Relaxed structures: Fm-3m BaS(100) on F-43m InP(110)

6 cells of BaS(100) on 5 of InP(110), with [01-3] along [1-11]; the film is strained by +3.0% and −2.9% in the plane and +0.2% along its normal. The learned potential PET-MAD placed the film on the substrate, for up to three pairs of terminations. DFT then relaxed up to 6 Å on each side of the interface, with the rest of the substrate held and the rest of the film rigid, and the same atoms of each slab alone.

The strained slab of Fm-3m BaS(100) alone (36 Ba and 36 S atoms), relaxed in r2SCAN+rVV10:
72
Lattice="-8.3241 5.886 0 -4.162 -11.772 0 0 0 30.24" pbc="T T F"
Ba -5.835 -9.567 7.175
S -4.793 -6.622 7.179
Ba -7.916 -5.643 7.175
S -11.036 -4.66 7.179
Ba -3.754 -3.681 7.175
S -6.874 -2.698 7.179
Ba -9.997 -1.719 7.175
S -2.712 -0.736 7.179
Ba -5.835 0.243 7.175
S -8.955 1.226 7.179
S -4.793 3.188 7.179
Ba -7.916 4.167 7.175
S -5.84 -9.559 10.303
Ba -4.798 -6.618 10.311
S -7.921 -5.635 10.303
Ba -11.041 -4.657 10.311
S -3.759 -3.673 10.303
Ba -6.879 -2.694 10.311
S -10.002 -1.711 10.303
Ba -2.716 -0.733 10.311
S -5.84 0.251 10.303
Ba -8.96 1.229 10.311
Ba -4.798 3.192 10.311
S -7.921 4.175 10.303
Ba -5.839 -9.56 13.518
S -4.798 -6.617 13.518
Ba -7.92 -5.636 13.518
S -11.042 -4.655 13.518
Ba -3.758 -3.674 13.518
S -6.879 -2.693 13.518
Ba -10.001 -1.712 13.518
S -2.717 -0.731 13.518
Ba -5.839 0.25 13.518
S -8.96 1.231 13.518
S -4.798 3.193 13.518
Ba -7.92 4.174 13.518
S -5.839 -9.56 16.72
Ba -4.798 -6.617 16.72
S -7.92 -5.636 16.72
Ba -11.042 -4.655 16.72
S -3.758 -3.674 16.72
Ba -6.879 -2.693 16.72
S -10.001 -1.712 16.72
Ba -2.717 -0.731 16.72
S -5.839 0.25 16.72
Ba -8.96 1.231 16.72
Ba -4.798 3.193 16.72
S -7.92 4.174 16.72
Ba -5.834 -9.56 19.926
S -4.799 -6.613 19.935
Ba -7.915 -5.636 19.926
S -11.042 -4.651 19.935
Ba -3.753 -3.674 19.926
S -6.88 -2.689 19.935
Ba -9.996 -1.712 19.926
S -2.718 -0.727 19.935
Ba -5.834 0.25 19.926
S -8.961 1.235 19.935
S -4.799 3.197 19.935
Ba -7.915 4.174 19.926
S -5.833 -9.565 23.06
Ba -4.794 -6.624 23.065
S -7.914 -5.641 23.06
Ba -11.037 -4.662 23.065
S -3.752 -3.679 23.06
Ba -6.875 -2.7 23.065
S -9.995 -1.717 23.06
Ba -2.713 -0.738 23.065
S -5.833 0.245 23.06
Ba -8.956 1.224 23.065
Ba -4.794 3.186 23.065
S -7.914 4.169 23.06
